Relaxed surfaces of TiHf3N2 (Pm)

Miller indices refer to the conventional cell with roughly a = 5.5 Å, b = 3.2 Å, c = 5.0 Å, beta = 90.5°. A slab's termination, or an adsorbate's site, needn't be the most stable one. Unless it was free, the lattice is the bulk crystal's, which may come from another functional.

A (20-1) slab (30 Hf, 20 N and 10 Ti atoms), relaxed in r2SCAN with the first 22 atoms held:
60
Lattice="6.38 0 0 0 11.433 0 0 0 26.9983" pbc="T T F"
Hf 1.595 6.286 11.37
Hf 4.785 6.286 11.37
Ti 0 0.297 11.469
Ti 3.19 0.297 11.469
N 0 2.26 12.299
N 3.19 2.26 12.299
Hf 0 4.324 13.162
Hf 3.19 4.324 13.162
Hf 1.595 9.765 13.281
Hf 4.785 9.765 13.281
N 1.595 5.84 13.551
N 4.785 5.84 13.551
Hf 1.595 1.728 13.769
Hf 4.785 1.728 13.769
Ti 0 7.172 13.869
Ti 3.19 7.172 13.869
N 0 9.135 14.699
N 3.19 9.135 14.699
Hf 0 11.199 15.562
Hf 3.19 11.199 15.562
Hf 1.595 5.208 15.68
Hf 4.785 5.208 15.68
N 0 0.045 7.945
Hf 0 2.005 8.416
Hf 3.19 1.99 8.487
N 1.619 3.41 8.615
N 4.761 3.41 8.615
Hf 1.602 7.392 8.573
Hf 4.778 7.392 8.573
Hf 1.592 10.663 8.901
Hf 4.788 10.663 8.901
Ti 0 4.797 9.12
Ti 3.19 4.8 9.115
N 0 6.803 9.882
N 3.19 6.81 9.894
Hf 0 8.872 10.775
Hf 3.19 8.877 10.803
Hf 1.592 2.914 10.89
Hf 4.788 2.914 10.89
N 1.596 10.406 11.127
N 4.784 10.406 11.127
N 1.603 1.272 15.96
N 4.777 1.272 15.96
Hf 1.598 8.531 16.119
Hf 4.782 8.531 16.119
Ti 0 2.655 16.184
Ti 3.19 2.669 16.202
N 0 4.612 17.119
N 3.19 4.615 17.14
Hf 0 6.706 18.036
Hf 3.19 6.7 18.03
Hf 1.568 0.94 18.126
Hf 4.812 0.94 18.126
Hf 1.582 4.012 18.441
Hf 4.798 4.012 18.441
N 1.575 8.312 18.43
N 4.805 8.312 18.43
Ti 0 9.595 18.367
Ti 3.19 9.566 18.424
N 3.19 11.399 18.868

A (201) slab (15 Hf, 10 N and 5 Ti atoms), relaxed in r2SCAN with the first 10 atoms held:
30
Lattice="3.19 0 0 0 11.7625 0 0 0 25.7652" pbc="T T F"
N 1.595 10.167 11.268
Hf 1.595 8.13 12.165
Ti 0 2.487 12.33
N 0 6.623 12.58
Hf 0 10.726 12.73
Hf 1.595 5.101 12.886
N 1.595 2.997 13.6
Hf 1.595 0.96 14.497
Ti 0 7.08 14.662
N 0 11.215 14.913
Hf 1.595 10.742 7.665
Ti 0 5.053 7.797
N 0 9.296 7.751
Hf 0 1.699 8.044
Hf 1.595 7.744 8.162
N 1.595 5.608 8.902
Hf 1.595 3.553 9.878
Ti 0 9.604 9.999
N 0 2.016 10.235
Hf 0 6.183 10.387
Hf 1.595 0.492 10.482
Hf 0 3.623 15.023
Hf 1.595 9.609 15.107
N 1.595 7.575 15.995
Hf 1.595 5.534 16.874
Ti 0 11.337 16.974
Hf 0 8.196 17.31
Hf 1.595 2.545 17.384
N 0 3.969 17.369
N 1.595 0.505 17.497

A (10-2) slab (30 Hf, 20 N and 10 Ti atoms), relaxed in r2SCAN with the first 22 atoms held:
60
Lattice="6.38 0 0 0 11.6757 0 0 0 26.7489" pbc="T T F"
Hf 1.595 5.212 11.335
Hf 4.785 5.212 11.335
Hf 0 11.665 11.606
Hf 3.19 11.665 11.606
N 0 9.508 12.2
N 3.19 9.508 12.2
Ti 0 7.451 12.757
Ti 3.19 7.451 12.757
Hf 1.595 2.237 13.044
Hf 4.785 2.237 13.044
N 1.595 6.206 13.327
N 4.785 6.206 13.327
Hf 1.595 9.996 13.685
Hf 4.785 9.996 13.685
Hf 0 4.773 13.956
Hf 3.19 4.773 13.956
N 0 2.616 14.549
N 3.19 2.616 14.549
Ti 0 0.558 15.106
Ti 3.19 0.558 15.106
Hf 1.595 7.021 15.394
Hf 4.785 7.021 15.394
N 0 11.62 7.944
Ti 0 9.793 8.413
Hf 1.599 4.217 8.5
Hf 4.781 4.217 8.5
N 1.613 8.483 8.534
N 4.767 8.483 8.534
Ti 3.19 9.769 8.464
Hf 1.578 0.86 8.871
Hf 4.802 0.86 8.871
Hf 0 6.917 9.06
Hf 3.19 6.908 9.058
N 0 4.737 9.833
N 3.19 4.73 9.837
Ti 0 2.733 10.56
Ti 3.19 2.732 10.579
Hf 1.595 9.022 10.753
Hf 4.785 9.022 10.753
N 1.598 1.381 11.003
N 4.782 1.381 11.003
N 1.588 11.021 15.682
N 4.792 11.021 15.682
Hf 1.598 3.134 16.02
Hf 4.782 3.134 16.02
Hf 0 9.553 16.23
Hf 3.19 9.552 16.23
N 0 7.421 16.924
N 3.19 7.407 16.919
Ti 0 5.326 17.529
Ti 3.19 5.305 17.535
Hf 1.626 11.577 17.869
Hf 4.754 11.577 17.869
N 1.573 4.041 18.154
N 4.807 4.041 18.154
Hf 1.6 7.913 18.256
Hf 4.78 7.913 18.256
Hf 0 2.624 18.488
Hf 3.19 2.603 18.568
N 3.19 0.624 18.939

A (10-2) slab (15 Hf, 10 N and 5 Ti atoms), relaxed in r2SCAN with the first 10 atoms held:
30
Lattice="3.19 0 0 0 11.6757 0 0 0 26.1556" pbc="T T F"
N 1.595 1.423 10.977
Hf 1.595 5.212 11.335
Hf 0 11.665 11.606
N 0 9.508 12.2
Ti 0 7.451 12.757
Hf 1.595 2.237 13.044
N 1.595 6.206 13.327
Hf 1.595 9.996 13.685
Hf 0 4.773 13.956
N 0 2.616 14.549
N 0 11.609 7.986
Ti 0 9.768 8.415
Hf 1.595 4.213 8.513
N 1.595 8.458 8.538
Hf 1.595 0.881 8.803
Hf 0 6.907 9.059
N 0 4.744 9.843
Ti 0 2.763 10.608
Hf 1.595 9.014 10.762
Ti 0 0.583 15.195
Hf 1.595 6.925 15.444
N 1.595 10.989 15.684
Hf 1.595 3.141 16.012
Hf 0 9.501 16.25
N 0 7.345 16.964
Ti 0 5.235 17.598
Hf 1.595 11.527 17.794
N 1.595 3.931 18.16
Hf 1.595 7.856 18.283
Hf 0 2.486 18.499

A (102) slab (15 Hf, 10 N and 5 Ti atoms), relaxed in r2SCAN with the first 9 atoms held:
30
Lattice="3.19 0 0 0 11.9986 0 0 0 25.7864" pbc="T T F"
N 1.595 1.179 11.427
Hf 1.595 3.304 12.073
Ti 0 8.69 12.384
N 0 4.718 12.712
Hf 0 0.78 12.941
Hf 1.595 6.185 13.254
N 1.595 8.363 13.713
Hf 1.595 10.489 14.36
Ti 0 3.876 14.67
Hf 1.595 0.703 7.828
N 0 2.173 7.995
Ti 0 6.381 7.95
Hf 0 9.997 8.237
Hf 1.595 3.7 8.479
N 1.595 5.92 9.069
Hf 1.595 8.028 9.893
Ti 0 1.626 10.138
N 0 9.527 10.394
Hf 0 5.453 10.605
Hf 1.595 11.022 10.798
N 0 11.907 15.045
Hf 0 7.885 15.174
Hf 1.595 1.448 15.387
N 1.595 3.565 16.048
Hf 1.595 5.712 16.797
Ti 0 11.512 17.114
Hf 0 3.055 17.405
N 0 7.246 17.402
Hf 1.595 8.699 17.578
N 1.595 10.726 17.835

A (112) slab (18 Hf, 12 N and 6 Ti atoms), relaxed in r2SCAN with the first 12 atoms held:
36
Lattice="6.2112 0 0 3.0883 7.5819 0 0 0 25.1912" pbc="T T F"
Hf 5.79 5.851 11.217
Ti 2.709 5.666 11.439
N 4.27 4.267 11.591
N 2.819 0.445 11.706
Hf 5.956 2.83 11.892
Hf 2.861 2.632 12.116
Hf 1.063 0.279 13.075
Ti 4.193 0.093 13.298
N 2.632 6.276 13.449
N 1.181 2.455 13.565
Hf 4.317 4.84 13.75
Hf 7.434 4.642 13.974
Hf 2.792 2 7.594
N 1.309 0.177 7.787
Ti 6.006 1.502 7.869
N 2.935 3.971 8.134
Hf 6.123 6.521 8.227
Hf 3.03 6.119 8.414
Hf 7.409 3.834 9.379
Ti 4.358 3.648 9.587
N 5.906 2.242 9.743
N 7.566 6.011 9.802
Hf 1.419 0.804 10.059
Hf 4.506 0.604 10.253
Hf 5.638 2.299 14.943
Ti 2.517 2.137 15.132
N 4.127 0.725 15.307
N 5.734 4.47 15.458
Hf 8.849 6.827 15.648
Hf 5.785 6.689 15.79
Ti 7.209 3.979 16.801
Hf 4.022 4.376 16.812
N 4.155 6.528 17.147
N 2.559 2.795 17.299
Hf 4.132 1.363 17.363
Hf 1.137 0.983 17.577

A (101) slab (12 Hf, 8 N and 4 Ti atoms), relaxed in r2SCAN with the first 10 atoms held:
24
Lattice="3.19 0 0 0 7.5397 0 0 0 28.8457" pbc="T T F"
N 1.595 3.524 12.505
Hf 1.595 5.745 12.476
Hf 1.595 1.309 12.727
N 0 7.287 12.656
Hf 0 3.604 14.068
Ti 0 7.078 14.778
Hf 1.595 1.852 16.115
N 1.595 7.17 16.144
N 0 3.393 16.295
Hf 1.595 4.955 16.366
Ti 0 7.366 7.667
Hf 1.595 2.133 8.88
N 0 3.651 8.916
N 1.595 7.427 8.865
Hf 1.595 5.149 9.046
Hf 0 7.469 10.453
Ti 0 3.44 11.148
Hf 0 7.241 17.688
Ti 0 3.228 18.415
N 1.595 3.275 19.776
Hf 1.595 5.541 19.805
Hf 1.595 1.049 19.966
N 0 7.05 19.964
Hf 0 3.332 21.228
